Relaxed crystal structures

Zr3Mn2Ga6 (Pmmn), relaxed in r2SCAN:
{"group": "Pmmn", "origin": 2, "cell": {"a": 5.476, "b": 8.778, "c": 7.775}, "sites": [["Zr", "2a", 0.25, 0.25, 0.2319], ["Zr", "4e", 0.25, 0.5299, 0.6432], ["Mn", "4c", 0, 0, 0], ["Ga", "2a", 0.25, 0.25, 0.8698], ["Ga", "2b", 0.25, 0.75, 0.9215], ["Ga", "4e", 0.25, 0.5617, 0.2691], ["Ga", "4f", 0.0083, 0.25, 0.5498]]}

SrLa2Mn6Ge6 (I4/mmm), relaxed in r2SCAN:
{"group": "I4/mmm", "cell": {"a": 4.264, "c": 32.855}, "sites": [["Sr", "2a", 0, 0, 0], ["La", "4e", 0, 0, 0.3329], ["Mn", "4d", 0, 0.5, 0.25], ["Mn", "8g", 0, 0.5, 0.0857], ["Ge", "4e", 0, 0, 0.1286], ["Ge", "4e", 0, 0, 0.2073], ["Ge", "4e", 0, 0, 0.4574]]}

Mn5Co6Ga (Cmmm), relaxed in r2SCAN:
{"group": "Cmmm", "cell": {"a": 4.006, "b": 12.036, "c": 5.69}, "sites": [["Mn", "2a", 0, 0, 0], ["Mn", "4i", 0, 0.333, 0], ["Mn", "4j", 0, 0.3352, 0.5], ["Co", "4l", 0, 0.5, 0.2423], ["Co", "8n", 0, 0.1683, 0.2476], ["Ga", "2d", 0, 0, 0.5]]}

Hf2NbMn8Al (P3m1), relaxed in r2SCAN:
{"group": "P3m1", "cell": {"a": 5.06, "c": 8.081}, "sites": [["Hf", "1a", 0, 0, 0], ["Hf", "1b", "1/3", "2/3", 0.4928], ["Nb", "1a", 0, 0, 0.638], ["Mn", "1c", "2/3", "1/3", 0.0674], ["Mn", "1c", "2/3", "1/3", 0.5684], ["Mn", "3d", 0.4953, 0.5047, 0.8158], ["Mn", "3d", 0.8385, 0.1615, 0.3157], ["Al", "1b", "1/3", "2/3", 0.1261]]}

MgMn2 (P63/mmc), relaxed in r2SCAN:
{"group": "P6_3/mmc", "cell": {"a": 5.311, "c": 8.296}, "sites": [["Mg", "4f", "1/3", "2/3", 0.0651], ["Mn", "2a", 0, 0, 0], ["Mn", "6h", 0.8284, 0.6568, 0.25]]}
